Relaxed structures from a DFT study of Al(C2H5)I2 adsorbed on Al-terminated Al3Ti(110)

They can include metastable forms and reference structures, such as a clean host or a free molecule. Learned potentials proposed many of the starting structures, and made any amorphous part.

A slab (Al67C2H5I2Ti18), relaxed in rev-vdW-DF2 with the first 48 atoms held:
94
Lattice="10.842 0 0 -2.7105 12.9145 0 0 0 25" pbc="T T F"
Al 1.355 2.152 6
Al 4.066 2.152 6
Al 6.776 2.152 6
Al 9.487 2.152 6
Al -1.355 6.457 6
Al 1.355 6.457 6
Al 4.066 6.457 6
Al 6.776 6.457 6
Al -1.355 10.762 6
Al 1.355 10.762 6
Al 4.066 10.762 6
Al 6.776 10.762 6
Al 0 0 7.355
Ti 2.711 0 7.355
Al 5.421 0 7.355
Ti 8.132 0 7.355
Ti 0 4.305 7.355
Al 2.71 4.305 7.355
Ti 5.421 4.305 7.355
Al 8.132 4.305 7.355
Al 0 8.61 7.355
Ti 2.711 8.61 7.355
Al 5.421 8.61 7.355
Ti 8.131 8.61 7.355
Al 1.355 2.152 8.71
Al 4.066 2.152 8.71
Al 6.776 2.152 8.71
Al 9.487 2.152 8.71
Al -1.355 6.457 8.71
Al 1.355 6.457 8.71
Al 4.066 6.457 8.71
Al 6.776 6.457 8.71
Al -1.355 10.762 8.71
Al 1.355 10.762 8.71
Al 4.066 10.762 8.71
Al 6.776 10.762 8.71
Ti 0 0 10.066
Al 2.711 0 10.066
Ti 5.421 0 10.066
Al 8.132 0 10.066
Al 0 4.305 10.066
Ti 2.71 4.305 10.066
Al 5.421 4.305 10.066
Ti 8.132 4.305 10.066
Ti 0 8.61 10.066
Al 2.711 8.61 10.066
Ti 5.421 8.61 10.066
Al 8.131 8.61 10.066
Al 1.35 2.147 11.408
Al 4.061 2.154 11.41
Al 6.773 2.154 11.409
Al 9.483 2.153 11.409
Al -1.354 6.459 11.376
Al 1.356 6.456 11.406
Al 4.068 6.461 11.379
Al 6.782 6.463 11.428
Al -1.353 10.761 11.381
Al 1.355 10.762 11.41
Al 4.067 10.76 11.383
Al 6.784 10.759 11.424
Ti 2.71 0 12.776
Ti 0 4.296 12.777
Ti 5.409 4.312 12.77
Ti 2.718 8.608 12.773
Ti 8.158 8.612 12.827
Ti 5.409 12.911 12.77
Al 0.03 8.607 12.928
Al 5.415 0.017 12.966
Al 2.704 4.286 12.963
Al 8.121 4.319 12.981
Al 5.432 8.605 12.97
Al 8.121 12.887 12.964
Al -1.309 6.434 13.988
Al 4.043 6.45 14.019
Al -1.305 10.78 14
Al 4.044 10.769 14.023
Al 1.347 2.147 14.063
Al 9.477 2.135 14.065
Al 4.066 2.156 14.067
Al 6.773 2.159 14.067
Al 1.365 6.456 14.058
Al 1.367 10.763 14.063
Al 6.765 6.446 14.177
Al 6.759 10.774 14.168
Al 8.337 8.602 15.598
H -0.109 8.782 16.453
I 6.607 6.618 16.881
H -0.826 7.228 16.88
C -1.011 8.32 16.901
I 6.934 10.774 16.879
C -1.183 8.779 18.35
H -1.262 9.874 18.419
H 8.749 8.356 18.805
H -0.329 8.47 18.974

A slab (Al67C2H5I2Ti18), relaxed in rev-vdW-DF2 with the first 48 atoms held:
94
Lattice="10.842 0 0 -2.7105 12.9145 0 0 0 25" pbc="T T F"
Al 1.355 2.152 6
Al 4.066 2.152 6
Al 6.776 2.152 6
Al 9.487 2.152 6
Al -1.355 6.457 6
Al 1.355 6.457 6
Al 4.066 6.457 6
Al 6.776 6.457 6
Al -1.355 10.762 6
Al 1.355 10.762 6
Al 4.066 10.762 6
Al 6.776 10.762 6
Al 0 0 7.355
Ti 2.711 0 7.355
Al 5.421 0 7.355
Ti 8.132 0 7.355
Ti 0 4.305 7.355
Al 2.71 4.305 7.355
Ti 5.421 4.305 7.355
Al 8.132 4.305 7.355
Al 0 8.61 7.355
Ti 2.711 8.61 7.355
Al 5.421 8.61 7.355
Ti 8.131 8.61 7.355
Al 1.355 2.152 8.71
Al 4.066 2.152 8.71
Al 6.776 2.152 8.71
Al 9.487 2.152 8.71
Al -1.355 6.457 8.71
Al 1.355 6.457 8.71
Al 4.066 6.457 8.71
Al 6.776 6.457 8.71
Al -1.355 10.762 8.71
Al 1.355 10.762 8.71
Al 4.066 10.762 8.71
Al 6.776 10.762 8.71
Ti 0 0 10.066
Al 2.711 0 10.066
Ti 5.421 0 10.066
Al 8.132 0 10.066
Al 0 4.305 10.066
Ti 2.71 4.305 10.066
Al 5.421 4.305 10.066
Ti 8.132 4.305 10.066
Ti 0 8.61 10.066
Al 2.711 8.61 10.066
Ti 5.421 8.61 10.066
Al 8.131 8.61 10.066
Al 6.771 2.146 11.408
Al 1.351 2.154 11.409
Al 4.061 2.153 11.409
Al 9.482 2.154 11.41
Al -1.353 6.461 11.379
Al 1.361 6.463 11.428
Al 4.067 6.459 11.376
Al 6.777 6.456 11.406
Al -1.355 10.76 11.383
Al 1.362 10.759 11.424
Al 4.067 10.761 11.381
Al 6.776 10.762 11.41
Ti 8.13 0 12.776
Ti -0.013 4.312 12.77
Ti 5.42 4.296 12.778
Ti 2.736 8.612 12.826
Ti 8.139 8.608 12.773
Ti -0.013 12.911 12.77
Al 5.451 8.607 12.928
Al 10.835 0.017 12.966
Al 2.699 4.318 12.98
Al 8.124 4.286 12.963
Al 0.01 8.605 12.971
Al 2.699 12.887 12.964
Al 4.111 6.434 13.988
Al 9.463 6.45 14.02
Al -1.378 10.769 14.023
Al 4.115 10.779 14
Al 4.055 2.135 14.065
Al 6.768 2.146 14.063
Al 1.351 2.159 14.067
Al 9.486 2.155 14.067
Al 6.785 6.456 14.058
Al 6.788 10.763 14.063
Al 1.343 6.445 14.177
Al 1.337 10.774 14.168
Al 2.911 8.602 15.597
H 5.307 8.799 16.45
I 1.193 6.613 16.882
H 4.603 7.237 16.868
C 4.41 8.327 16.897
I 1.502 10.771 16.879
C 4.234 8.775 18.348
H 4.139 9.869 18.424
H 3.33 8.337 18.8
H 5.091 8.473 18.971

A slab (Al67C2H5I2Ti18), relaxed in rev-vdW-DF2 with the first 48 atoms held:
94
Lattice="10.842 0 0 -2.7105 12.9145 0 0 0 25" pbc="T T F"
Al 1.355 2.152 6
Al 4.066 2.152 6
Al 6.776 2.152 6
Al 9.487 2.152 6
Al -1.355 6.457 6
Al 1.355 6.457 6
Al 4.066 6.457 6
Al 6.776 6.457 6
Al -1.355 10.762 6
Al 1.355 10.762 6
Al 4.066 10.762 6
Al 6.776 10.762 6
Al 0 0 7.355
Ti 2.711 0 7.355
Al 5.421 0 7.355
Ti 8.132 0 7.355
Ti 0 4.305 7.355
Al 2.71 4.305 7.355
Ti 5.421 4.305 7.355
Al 8.132 4.305 7.355
Al 0 8.61 7.355
Ti 2.711 8.61 7.355
Al 5.421 8.61 7.355
Ti 8.131 8.61 7.355
Al 1.355 2.152 8.71
Al 4.066 2.152 8.71
Al 6.776 2.152 8.71
Al 9.487 2.152 8.71
Al -1.355 6.457 8.71
Al 1.355 6.457 8.71
Al 4.066 6.457 8.71
Al 6.776 6.457 8.71
Al -1.355 10.762 8.71
Al 1.355 10.762 8.71
Al 4.066 10.762 8.71
Al 6.776 10.762 8.71
Ti 0 0 10.066
Al 2.711 0 10.066
Ti 5.421 0 10.066
Al 8.132 0 10.066
Al 0 4.305 10.066
Ti 2.71 4.305 10.066
Al 5.421 4.305 10.066
Ti 8.132 4.305 10.066
Ti 0 8.61 10.066
Al 2.711 8.61 10.066
Ti 5.421 8.61 10.066
Al 8.131 8.61 10.066
Al 4.061 2.143 11.419
Al 6.774 2.146 11.375
Al 1.354 2.151 11.384
Al 9.485 2.155 11.409
Al -1.35 6.464 11.408
Al 1.358 6.457 11.408
Al 4.069 6.455 11.409
Al 6.78 6.456 11.41
Al -1.357 10.764 11.382
Al 1.348 10.763 11.424
Al 4.066 10.764 11.386
Al 6.777 10.763 11.403
Ti 8.124 0.002 12.77
Ti -0.001 4.317 12.779
Ti 5.431 4.298 12.767
Ti 2.724 8.614 12.768
Ti 8.132 8.612 12.775
Ti -0.024 12.91 12.829
Al 10.812 0.008 12.933
Al 5.413 0.005 12.959
Al 2.718 4.3 12.984
Al 8.137 4.326 12.969
Al 0.01 8.639 12.959
Al 5.427 8.593 12.964
Al 1.308 2.181 14.003
Al 6.801 2.155 14.025
Al -1.402 10.748 14.004
Al 4.089 10.759 14.027
Al 9.478 2.155 14.062
Al -1.348 6.468 14.064
Al 1.365 6.48 14.065
Al 4.069 6.454 14.067
Al 6.775 6.457 14.068
Al 6.764 10.756 14.052
Al 4.073 2.17 14.151
Al 1.378 10.741 14.171
Al 2.574 0.026 15.574
H 7.535 12.621 16.274
I 4.565 1.907 16.806
I 1.11 10.643 16.874
H 1.045 1.493 17.018
C 1.314 0.421 17.078
H 8.417 11.404 17.227
C 8.179 12.479 17.159
H 1.911 0.316 18
H 7.569 12.732 18.042

A slab (Al67C2H5I2Ti18), relaxed in rev-vdW-DF2 with the first 48 atoms held:
94
Lattice="10.842 0 0 -2.7105 12.9145 0 0 0 25" pbc="T T F"
Al 1.355 2.152 6
Al 4.066 2.152 6
Al 6.776 2.152 6
Al 9.487 2.152 6
Al -1.355 6.457 6
Al 1.355 6.457 6
Al 4.066 6.457 6
Al 6.776 6.457 6
Al -1.355 10.762 6
Al 1.355 10.762 6
Al 4.066 10.762 6
Al 6.776 10.762 6
Al 0 0 7.355
Ti 2.711 0 7.355
Al 5.421 0 7.355
Ti 8.132 0 7.355
Ti 0 4.305 7.355
Al 2.71 4.305 7.355
Ti 5.421 4.305 7.355
Al 8.132 4.305 7.355
Al 0 8.61 7.355
Ti 2.711 8.61 7.355
Al 5.421 8.61 7.355
Ti 8.131 8.61 7.355
Al 1.355 2.152 8.71
Al 4.066 2.152 8.71
Al 6.776 2.152 8.71
Al 9.487 2.152 8.71
Al -1.355 6.457 8.71
Al 1.355 6.457 8.71
Al 4.066 6.457 8.71
Al 6.776 6.457 8.71
Al -1.355 10.762 8.71
Al 1.355 10.762 8.71
Al 4.066 10.762 8.71
Al 6.776 10.762 8.71
Ti 0 0 10.066
Al 2.711 0 10.066
Ti 5.421 0 10.066
Al 8.132 0 10.066
Al 0 4.305 10.066
Ti 2.71 4.305 10.066
Al 5.421 4.305 10.066
Ti 8.132 4.305 10.066
Ti 0 8.61 10.066
Al 2.711 8.61 10.066
Ti 5.421 8.61 10.066
Al 8.131 8.61 10.066
Al 4.061 2.143 11.418
Al 6.774 2.146 11.375
Al 1.354 2.151 11.384
Al 9.485 2.155 11.41
Al -1.35 6.464 11.408
Al 1.358 6.457 11.408
Al 4.069 6.455 11.409
Al 6.78 6.456 11.41
Al -1.357 10.764 11.382
Al 1.348 10.763 11.423
Al 4.066 10.764 11.386
Al 6.777 10.763 11.403
Ti 8.125 0.002 12.769
Ti -0.001 4.317 12.779
Ti 5.431 4.298 12.767
Ti 2.724 8.614 12.768
Ti 8.132 8.612 12.775
Ti -0.024 12.91 12.829
Al 10.812 0.008 12.932
Al 5.414 0.005 12.958
Al 2.718 4.3 12.984
Al 8.137 4.326 12.969
Al 0.01 8.639 12.959
Al 5.427 8.593 12.964
Al 1.308 2.181 14.004
Al 6.802 2.155 14.025
Al -1.402 10.748 14.005
Al 4.089 10.76 14.027
Al 9.478 2.154 14.062
Al -1.348 6.469 14.064
Al 1.365 6.48 14.066
Al 4.07 6.454 14.067
Al 6.775 6.457 14.068
Al 6.764 10.757 14.052
Al 4.073 2.17 14.15
Al 1.379 10.74 14.17
Al 2.578 0.025 15.574
H 7.534 12.658 16.267
I 4.577 1.903 16.802
I 1.107 10.641 16.874
H 1.065 1.505 17.021
C 1.321 0.43 17.078
H 8.398 11.425 17.216
C 8.174 12.503 17.152
H 1.914 0.314 18
H 7.565 12.761 18.035
